Relaxed structures: Pm-3m Sr3SnO(100) on Pnma GeSe(100)

4 cells of Sr3SnO(100) on 6 of GeSe(100), with [001] along [012]; the film is strained by +3.5% and −4.8% in the plane and +0.6% along its normal. The learned potential PET-MAD placed the film on the substrate, for up to three pairs of terminations. DFT then relaxed up to 6 Å on each side of the interface, with the rest of the substrate held and the rest of the film rigid, and the same atoms of each slab alone.

The interface (60 Ge, 12 O, 60 Se, 12 Sn and 36 Sr atoms), relaxed in r2SCAN+rVV10:
180
Lattice="3.7854 9.1422 0 -11.3563 0 0 0 0 53.76" pbc="T T F"
Ge -8.523 2.819 6.544
Ge -4.737 2.819 6.544
Ge -0.952 2.819 6.544
Ge -4.737 7.391 6.544
Ge -0.952 7.391 6.544
Ge 2.833 7.391 6.544
Se -6.628 4.536 6.756
Se -2.842 4.536 6.756
Se 0.943 4.536 6.756
Se -6.628 9.107 6.756
Se -2.842 9.107 6.756
Se 0.943 9.107 6.756
Se -8.519 2.262 9.017
Se -4.734 2.262 9.017
Se -0.948 2.262 9.017
Se -8.519 6.833 9.017
Se -4.734 6.833 9.017
Se -0.948 6.833 9.017
Ge -10.412 0.552 9.233
Ge -6.627 0.552 9.233
Ge -2.841 0.552 9.233
Ge -6.627 5.123 9.233
Ge -2.841 5.123 9.233
Ge 0.944 5.123 9.233
Ge -8.517 4.04 12.06
Ge -4.732 4.04 12.06
Ge -0.946 4.04 12.06
Ge -4.732 8.611 12.06
Ge -0.946 8.611 12.06
Ge 2.839 8.611 12.06
Se -6.625 2.337 12.328
Se -2.839 2.337 12.328
Se 0.946 2.337 12.328
Se -6.625 6.908 12.328
Se -2.839 6.908 12.328
Se 0.946 6.908 12.328
Se -8.517 0.052 14.556
Se -4.732 0.052 14.556
Se -0.946 0.052 14.556
Se -8.517 4.623 14.556
Se -4.732 4.623 14.556
Se -0.946 4.623 14.556
Ge -10.41 1.754 14.824
Ge -6.625 1.754 14.824
Ge -2.839 1.754 14.824
Ge -6.625 6.325 14.824
Ge -2.839 6.325 14.824
Ge 0.946 6.325 14.824
Ge -8.517 2.817 17.512
Ge -4.732 2.817 17.512
Ge -0.946 2.817 17.512
Ge -4.732 7.388 17.512
Ge -0.946 7.388 17.512
Ge 2.839 7.388 17.512
Se -6.625 4.519 17.78
Se -2.839 4.519 17.78
Se 0.946 4.519 17.78
Se -6.625 9.091 17.78
Se -2.839 9.091 17.78
Se 0.946 9.091 17.78
Se -8.517 2.234 20.009
Se -4.732 2.234 20.009
Se -0.946 2.234 20.009
Se -8.517 6.805 20.009
Se -4.732 6.805 20.009
Se -0.946 6.805 20.009
Ge -10.41 0.531 20.276
Ge -6.625 0.531 20.276
Ge -2.839 0.531 20.276
Ge -6.625 5.103 20.276
Ge -2.839 5.103 20.276
Ge 0.946 5.103 20.276
Ge -8.517 4.04 22.965
Ge -4.732 4.04 22.965
Ge -0.946 4.04 22.965
Ge -4.732 8.611 22.965
Ge -0.946 8.611 22.965
Ge 2.839 8.611 22.965
Se -6.625 2.337 23.232
Se -2.839 2.337 23.232
Se 0.946 2.337 23.232
Se -6.625 6.908 23.232
Se -2.839 6.908 23.232
Se 0.946 6.908 23.232
Se -8.517 0.052 25.461
Se -4.732 0.052 25.461
Se -0.946 0.052 25.461
Se -8.517 4.623 25.461
Se -4.732 4.623 25.461
Se -0.946 4.623 25.461
Ge -10.41 1.754 25.729
Ge -6.625 1.754 25.729
Ge -2.839 1.754 25.729
Ge -6.625 6.325 25.729
Ge -2.839 6.325 25.729
Ge 0.946 6.325 25.729
Ge -4.726 3.071 27.586
Ge 2.847 7.521 28.272
Ge -8.54 2.924 28.411
Ge -0.963 7.498 28.37
Ge -4.65 7.583 28.372
Ge -0.924 2.858 28.492
Se -6.604 4.603 28.595
Se -10.392 0.062 28.656
Se -2.851 0.088 28.653
Se -6.539 0.18 28.742
Se -2.817 4.536 28.706
Se 0.946 4.634 28.73
Se -4.681 6.829 30.908
Se 2.807 6.972 30.939
Se -0.924 2.225 31.046
Se -8.577 2.368 30.981
Ge -6.465 5.005 31.022
Se -0.858 7.031 30.979
Ge -10.512 0.548 31.135
Ge -2.739 5.221 31.09
Ge 0.946 9.045 31.111
Ge -6.69 0.647 31.196
Ge 1.083 5.115 31.181
Se -4.871 2.396 31.773
Sr -5.216 8.222 33.739
Sr -2.483 1.442 33.822
Sr -7.193 3.59 33.756
Sr 0.818 2.599 33.879
Sr -3.951 4.695 34.049
Sr -0.632 5.963 33.958
Sr -5.681 0.26 34.144
O -6.248 5.936 34.137
Sr 2.762 7.127 34.053
O -8.077 1.337 34.171
O -1.512 3.668 34.213
O 0.422 8.233 34.202
Sn -0.071 0.25 36.48
Sr -8.166 1.393 36.533
Sn 1.803 4.8 36.476
Sr -6.241 5.945 36.527
Sn -2.922 7.068 36.483
Sn -4.819 2.515 36.572
Sr -1.498 3.626 36.573
Sr 0.427 8.247 36.577
Sr -5.763 0.232 39.123
O -8.129 1.375 39.123
Sr -2.45 1.375 39.123
Sr 0.862 2.518 39.123
Sr -7.182 3.66 39.123
O -1.504 3.66 39.123
Sr -3.87 4.803 39.123
O -6.236 5.946 39.123
Sr -0.558 5.946 39.123
Sr 2.755 7.089 39.123
Sr -5.289 8.231 39.123
O 0.389 8.231 39.123
Sn -0.084 0.232 41.704
Sr -8.129 1.375 41.704
Sn -4.816 2.518 41.704
Sr -1.504 3.66 41.704
Sn 1.808 4.803 41.704
Sr -6.236 5.946 41.704
Sn -2.924 7.089 41.704
Sr 0.389 8.231 41.704
Sr -5.767 0.233 44.298
O -8.131 1.372 44.325
Sr -2.454 1.373 44.349
Sr 0.857 2.518 44.298
Sr -7.185 3.659 44.349
O -1.506 3.658 44.325
Sr -3.875 4.804 44.298
O -6.238 5.944 44.325
Sr -0.561 5.944 44.349
Sr 2.75 7.089 44.298
Sr -5.293 8.23 44.349
O 0.386 8.229 44.325
Sn -0.089 0.231 46.737
Sn -4.821 2.516 46.737
Sn 1.803 4.802 46.737
Sn -2.928 7.087 46.737
Sr -8.132 1.372 47.111
Sr -1.507 3.657 47.111
Sr -6.239 5.943 47.111
Sr 0.385 8.228 47.111

The strained slab of Pm-3m Sr3SnO(100) alone (12 O, 12 Sn and 36 Sr atoms), relaxed in r2SCAN+rVV10:
60
Lattice="3.7854 9.1422 0 -11.3563 0 0 0 0 26.88" pbc="T T F"
Sr -2.43 1.165 6.756
Sr -7.162 3.45 6.756
Sr -0.537 5.736 6.756
Sr -5.269 8.021 6.756
Sr -5.742 0.023 7.051
O -8.106 1.164 7.087
Sr 0.882 2.309 7.051
O -1.481 3.449 7.087
Sr -3.85 4.595 7.051
O -6.213 5.735 7.087
Sr 2.775 6.88 7.051
O 0.411 8.021 7.087
Sn -0.063 0.022 9.483
Sr -8.107 1.166 9.528
Sn -4.795 2.308 9.483
Sr -1.483 3.452 9.528
Sn 1.83 4.593 9.483
Sr -6.215 5.737 9.528
Sn -2.902 6.879 9.483
Sr 0.41 8.023 9.528
Sr -5.741 0.025 12.114
O -8.107 1.168 12.114
Sr -2.428 1.168 12.114
Sr 0.884 2.311 12.114
Sr -7.16 3.454 12.114
O -1.482 3.454 12.114
Sr -3.848 4.596 12.114
O -6.214 5.739 12.114
Sr -0.536 5.739 12.114
Sr 2.777 6.882 12.114
Sr -5.267 8.025 12.114
O 0.411 8.025 12.114
Sn -0.062 0.025 14.694
Sr -8.107 1.168 14.694
Sn -4.794 2.311 14.694
Sr -1.482 3.454 14.694
Sn 1.83 4.596 14.694
Sr -6.214 5.739 14.694
Sn -2.901 6.882 14.694
Sr 0.411 8.025 14.694
Sr -5.745 0.026 17.289
O -8.109 1.166 17.316
Sr -2.432 1.166 17.34
Sr 0.879 2.311 17.289
Sr -7.163 3.452 17.34
O -1.484 3.451 17.316
Sr -3.853 4.597 17.289
O -6.216 5.737 17.316
Sr -0.539 5.738 17.34
Sr 2.772 6.883 17.289
Sr -5.271 8.023 17.34
O 0.408 8.022 17.316
Sn -0.067 0.024 19.728
Sn -4.799 2.31 19.728
Sn 1.825 4.595 19.728
Sn -2.906 6.881 19.728
Sr -8.11 1.165 20.102
Sr -1.485 3.45 20.102
Sr -6.217 5.736 20.102
Sr 0.407 8.021 20.102

The interface (60 Ge, 12 O, 60 Se, 12 Sn and 36 Sr atoms), relaxed in r2SCAN+rVV10:
180
Lattice="3.7854 9.1422 0 -11.3563 0 0 0 0 53.76" pbc="T T F"
Ge -8.523 2.819 6.558
Ge -4.737 2.819 6.558
Ge -0.952 2.819 6.558
Ge -4.737 7.391 6.558
Ge -0.952 7.391 6.558
Ge 2.833 7.391 6.558
Se -6.628 4.536 6.77
Se -2.842 4.536 6.77
Se 0.943 4.536 6.77
Se -6.628 9.107 6.77
Se -2.842 9.107 6.77
Se 0.943 9.107 6.77
Se -8.519 2.262 9.03
Se -4.734 2.262 9.03
Se -0.948 2.262 9.03
Se -8.519 6.833 9.03
Se -4.734 6.833 9.03
Se -0.948 6.833 9.03
Ge -10.412 0.552 9.246
Ge -6.627 0.552 9.246
Ge -2.841 0.552 9.246
Ge -6.627 5.123 9.246
Ge -2.841 5.123 9.246
Ge 0.944 5.123 9.246
Ge -8.517 4.04 12.074
Ge -4.732 4.04 12.074
Ge -0.946 4.04 12.074
Ge -4.732 8.611 12.074
Ge -0.946 8.611 12.074
Ge 2.839 8.611 12.074
Se -6.625 2.337 12.342
Se -2.839 2.337 12.342
Se 0.946 2.337 12.342
Se -6.625 6.908 12.342
Se -2.839 6.908 12.342
Se 0.946 6.908 12.342
Se -8.517 0.052 14.57
Se -4.732 0.052 14.57
Se -0.946 0.052 14.57
Se -8.517 4.623 14.57
Se -4.732 4.623 14.57
Se -0.946 4.623 14.57
Ge -10.41 1.754 14.838
Ge -6.625 1.754 14.838
Ge -2.839 1.754 14.838
Ge -6.625 6.325 14.838
Ge -2.839 6.325 14.838
Ge 0.946 6.325 14.838
Ge -8.517 2.817 17.526
Ge -4.732 2.817 17.526
Ge -0.946 2.817 17.526
Ge -4.732 7.388 17.526
Ge -0.946 7.388 17.526
Ge 2.839 7.388 17.526
Se -6.625 4.519 17.794
Se -2.839 4.519 17.794
Se 0.946 4.519 17.794
Se -6.625 9.091 17.794
Se -2.839 9.091 17.794
Se 0.946 9.091 17.794
Se -8.517 2.234 20.022
Se -4.732 2.234 20.022
Se -0.946 2.234 20.022
Se -8.517 6.805 20.022
Se -4.732 6.805 20.022
Se -0.946 6.805 20.022
Ge -10.41 0.531 20.29
Ge -6.625 0.531 20.29
Ge -2.839 0.531 20.29
Ge -6.625 5.103 20.29
Ge -2.839 5.103 20.29
Ge 0.946 5.103 20.29
Ge -8.517 4.04 22.978
Ge -4.732 4.04 22.978
Ge -0.946 4.04 22.978
Ge -4.732 8.611 22.978
Ge -0.946 8.611 22.978
Ge 2.839 8.611 22.978
Se -6.625 2.337 23.246
Se -2.839 2.337 23.246
Se 0.946 2.337 23.246
Se -6.625 6.908 23.246
Se -2.839 6.908 23.246
Se 0.946 6.908 23.246
Se -8.517 0.052 25.474
Se -4.732 0.052 25.474
Se -0.946 0.052 25.474
Se -8.517 4.623 25.474
Se -4.732 4.623 25.474
Se -0.946 4.623 25.474
Ge -10.41 1.754 25.742
Ge -6.625 1.754 25.742
Ge -2.839 1.754 25.742
Ge -6.625 6.325 25.742
Ge -2.839 6.325 25.742
Ge 0.946 6.325 25.742
Ge -0.825 3.207 27.847
Ge -8.582 3.146 28.231
Ge -4.999 2.999 28.42
Ge -0.973 7.582 28.543
Se -2.926 4.604 28.574
Se -6.725 4.768 28.596
Ge -4.792 7.427 28.626
Ge 2.711 7.543 28.555
Se 0.866 4.688 28.743
Se -10.475 0.07 28.763
Se -2.911 0.148 28.851
Se -2.938 9.138 28.998
Se -8.685 2.523 30.864
Ge -2.773 4.886 30.997
Se -4.985 2.634 31.081
Se -4.709 6.635 31.132
Se -1.075 6.895 31.078
Se 2.729 7.251 31.137
Ge -10.325 0.706 31.162
Ge -6.872 0.941 31.514
Se -1.04 2.09 31.531
Ge 1.145 9.13 31.514
Ge -6.298 4.779 31.777
Ge 0.883 5.753 32.175
Sr -8.732 3.715 33.746
Sr -6.854 8.126 33.696
Sr -2.389 6.3 33.836
Sr -4.124 1.654 33.855
Sn -0.766 2.755 34.191
Sn -7.399 0.432 34.316
Sn 1.063 7.412 34.314
Sn -5.516 4.946 34.403
Sr -9.824 1.528 36.498
Sr 0.129 4.995 36.546
Sr -1.749 0.384 36.596
O -8.885 3.816 36.641
Sr -3.181 3.845 36.575
Sr -7.929 6.107 36.578
O -2.242 6.138 36.629
Sr -1.283 8.424 36.6
O -4.114 1.561 36.655
Sr -6.503 2.703 36.663
Sr -4.619 7.26 36.655
O -6.953 8.383 36.665
Sn -7.445 0.405 39.159
Sr -4.132 1.548 39.159
Sn -0.82 2.691 39.159
Sr -8.864 3.834 39.159
Sn -5.552 4.976 39.159
Sr -2.24 6.119 39.159
Sn 1.073 7.262 39.159
Sr -6.972 8.405 39.159
Sr -1.766 0.405 41.74
Sr -9.81 1.548 41.74
O -4.132 1.548 41.74
Sr -6.498 2.691 41.74
O -8.864 3.834 41.74
Sr -3.186 3.834 41.74
Sr 0.126 4.976 41.74
Sr -7.918 6.119 41.74
O -2.24 6.119 41.74
Sr -4.606 7.262 41.74
O -6.972 8.405 41.74
Sr -1.293 8.405 41.74
Sr -4.131 1.546 44.337
Sr -8.863 3.831 44.337
Sr -2.238 6.117 44.337
Sr -6.97 8.402 44.337
Sn -7.442 0.403 44.413
Sn -0.817 2.689 44.413
Sn -5.549 4.974 44.413
Sn 1.075 7.26 44.413
Sr -1.773 0.397 46.846
O -4.134 1.536 46.771
Sr -6.505 2.682 46.846
O -8.866 3.821 46.771
Sr 0.119 4.968 46.846
O -2.241 6.107 46.771
Sr -4.612 7.253 46.846
O -6.973 8.392 46.771
Sr -9.811 1.541 47.076
Sr -3.186 3.827 47.076
Sr -7.918 6.112 47.076
Sr -1.294 8.398 47.076

The strained slab of Pm-3m Sr3SnO(100) alone (12 O, 12 Sn and 36 Sr atoms), relaxed in r2SCAN+rVV10:
60
Lattice="3.7854 9.1422 0 -11.3563 0 0 0 0 26.88" pbc="T T F"
Sr -4.261 1.52 6.86
Sr -8.994 3.808 6.86
Sr -2.368 6.092 6.859
Sr -7.101 8.379 6.859
Sn -7.574 0.379 7.29
Sn -0.949 2.664 7.291
Sn -5.681 4.95 7.29
Sn 0.944 7.236 7.291
Sr -1.895 0.378 9.617
Sr -9.94 1.522 9.566
O -4.261 1.521 9.612
Sr -6.627 2.664 9.616
O -8.992 3.807 9.612
Sr -3.315 3.807 9.565
Sr -0.003 4.95 9.617
Sr -8.047 6.093 9.566
O -2.368 6.092 9.613
Sr -4.734 7.235 9.616
O -7.1 8.378 9.613
Sr -1.422 8.378 9.566
Sn -7.572 0.379 12.186
Sr -4.26 1.521 12.186
Sn -0.948 2.664 12.186
Sr -8.992 3.807 12.186
Sn -5.68 4.95 12.186
Sr -2.368 6.092 12.186
Sn 0.945 7.235 12.186
Sr -7.099 8.378 12.186
Sr -1.894 0.379 14.767
Sr -9.938 1.521 14.767
O -4.26 1.521 14.767
Sr -6.626 2.664 14.767
O -8.992 3.807 14.767
Sr -3.314 3.807 14.767
Sr -0.002 4.95 14.767
Sr -8.046 6.092 14.767
O -2.368 6.092 14.767
Sr -4.733 7.235 14.767
O -7.099 8.378 14.767
Sr -1.421 8.378 14.767
Sn -7.57 0.377 17.44
Sr -4.259 1.519 17.363
Sn -0.945 2.662 17.44
Sr -8.991 3.805 17.363
Sn -5.677 4.948 17.44
Sr -2.366 6.09 17.363
Sn 0.948 7.233 17.44
Sr -7.098 8.376 17.363
O -4.262 1.509 19.798
O -8.994 3.794 19.798
O -2.369 6.08 19.798
O -7.101 8.366 19.798
Sr -1.901 0.37 19.872
Sr -6.633 2.655 19.872
Sr -0.009 4.941 19.872
Sr -4.74 7.226 19.872
Sr -9.939 1.514 20.103
Sr -3.314 3.8 20.103
Sr -8.046 6.085 20.103
Sr -1.421 8.371 20.103
